Relaxed structures from a DFT study of C on O's site next to S on O's site in HfO2 (P21/c); on the O site with 3 Hf at 2.04 to 2.14 Å and the O site with 4 Hf at 2.14 to 2.25 Å

They can include metastable forms, forms that only their symmetry keeps from distorting, and reference structures, such as a clean host or a free molecule. Many lattices were held, and may come from another functional. Learned potentials proposed many of the starting structures, and made any amorphous part.

A supercell with the defect (1 C, 48 Hf, 94 O and 1 S atoms), relaxed in r2SCAN:
144
Lattice="-4.2489 10.3633 -5.2169 4.2489 10.3633 5.2169 11.0918 -5.1816 -5.2374" pbc="T T T"
Hf 7.794 5.457 -8.902
O 6.164 6.541 -7.937
O 6.661 9.04 -7.742
O 6.575 3.866 -7.614
O 8.482 11.233 -7.063
O 8.385 0.744 -6.979
O 8.483 6.032 -6.974
O 3.348 6.052 -7.031
Hf 5.09 10.157 -6.768
Hf 5.07 4.967 -6.721
Hf 7.306 2.367 -6.338
Hf 2.202 7.567 -6.335
Hf 7.274 7.557 -6.318
O 9.052 -1.781 -6.1
O 9.059 3.432 -6.108
O -1.075 8.536 -6.094
O 3.931 8.63 -6.061
O 3.903 3.453 -6.025
O 9.004 8.625 -6.046
O 10.835 1.245 -5.366
O 10.852 11.483 -5.376
O 5.73 11.622 -5.358
O 10.856 -3.983 -5.333
O 5.721 1.254 -5.317
O 5.718 6.438 -5.328
O 10.856 6.416 -5.33
O 0.619 6.468 -5.318
O 0.618 11.643 -5.328
O 6.216 3.919 -5.076
O 6.224 9.109 -5.127
O 1.201 9.175 -5.134
O 8.042 1.746 -4.428
O 2.915 6.937 -4.41
O 8.015 6.897 -4.415
O 2.944 12.119 -4.417
O 8.039 12.054 -4.447
O -2.218 12.19 -4.405
Hf 9.773 -2.382 -4.153
Hf 9.769 2.808 -4.162
Hf 4.655 2.809 -4.13
Hf 9.727 7.939 -4.146
Hf 4.652 7.995 -4.141
Hf -0.27 8.118 -4.128
Hf -0.454 13.18 -4.141
Hf 4.678 13.175 -4.148
Hf 9.773 13.155 -4.085
S -2.729 7.673 -3.95
Hf 6.872 0.22 -3.721
Hf 11.978 0.211 -3.732
Hf 1.751 5.409 -3.705
Hf 6.856 5.384 -3.696
Hf 11.992 5.384 -3.705
Hf 11.825 10.453 -3.69
Hf 1.79 10.637 -3.683
Hf 6.874 10.57 -3.712
Hf 6.873 15.752 -3.706
O 8.603 -0.859 -3.465
O -1.347 9.812 -3.507
O 3.477 4.34 -3.442
O 8.602 4.322 -3.447
O 3.507 9.534 -3.442
O 8.582 9.471 -3.418
O 3.503 14.691 -3.436
O 8.579 14.671 -3.421
O 10.415 1.34 -2.752
O 5.303 1.336 -2.722
O 5.291 6.515 -2.731
O 10.419 6.5 -2.725
O 0.153 6.572 -2.741
O 10.301 11.633 -2.689
O 5.305 11.699 -2.737
O 0.244 11.769 -2.687
O 5.293 16.877 -2.724
O 5.798 -1.331 -2.525
O 5.779 3.847 -2.491
O 10.914 3.842 -2.518
O 0.64 3.868 -2.518
O 5.796 9.013 -2.512
O 10.872 8.992 -2.511
O 0.774 9.053 -2.494
O 0.683 14.235 -2.495
O 5.803 14.206 -2.513
O 2.49 0.854 -1.792
O 7.613 0.865 -1.82
O 2.472 6.038 -1.808
O 7.607 6.033 -1.794
O 12.733 6.01 -1.8
O 2.521 11.231 -1.78
O 7.58 11.205 -1.786
O 2.484 16.321 -1.734
Hf 4.222 -0.203 -1.541
Hf -0.928 4.982 -1.539
Hf 4.211 4.972 -1.535
Hf 9.34 4.957 -1.538
Hf 9.304 10.141 -1.502
Hf -0.864 10.178 -1.522
Hf 4.24 10.154 -1.535
Hf -0.906 15.3 -1.533
Hf 4.236 15.333 -1.524
Hf 1.339 17.953 -1.273
Hf 1.314 2.385 -1.097
Hf 6.44 2.377 -1.099
Hf 11.574 2.367 -1.103
Hf 6.43 7.549 -1.094
Hf 11.556 7.528 -1.093
Hf 1.321 7.559 -1.088
Hf 1.335 12.75 -1.075
Hf 6.435 12.744 -1.095
O 3.05 3.449 -0.848
O 8.166 3.454 -0.83
O 13.31 3.455 -0.794
O 3.059 8.629 -0.837
O 8.151 8.608 -0.806
O 3.079 13.786 -0.834
O 4.866 6.435 -0.133
O 9.976 6.428 -0.116
O 4.864 11.638 -0.112
O 0.228 3.92 0.094
O 5.359 3.933 0.104
O 10.485 3.923 0.09
O 0.261 9.096 0.109
O 5.363 9.123 0.088
O 10.475 9.099 0.092
O 0.219 14.195 0.119
O 5.362 14.309 0.101
C 0.559 19.245 0.305
O 2.058 6.911 0.792
O 7.151 6.928 0.849
O 12.293 6.908 0.797
O 2.063 12.111 0.844
O 7.171 12.109 0.812
Hf 3.782 7.987 1.043
Hf 8.898 7.986 1.085
Hf 3.78 13.19 1.078
Hf 6.012 5.37 1.518
Hf 6.003 10.603 1.504
O 2.609 14.814 1.689
O 2.621 4.336 1.762
O 2.62 9.49 1.801
O 7.733 9.524 1.774
O 4.437 6.523 2.445
O 4.434 11.713 2.496
O 4.922 9.049 2.658
Hf 3.372 10.121 3.71
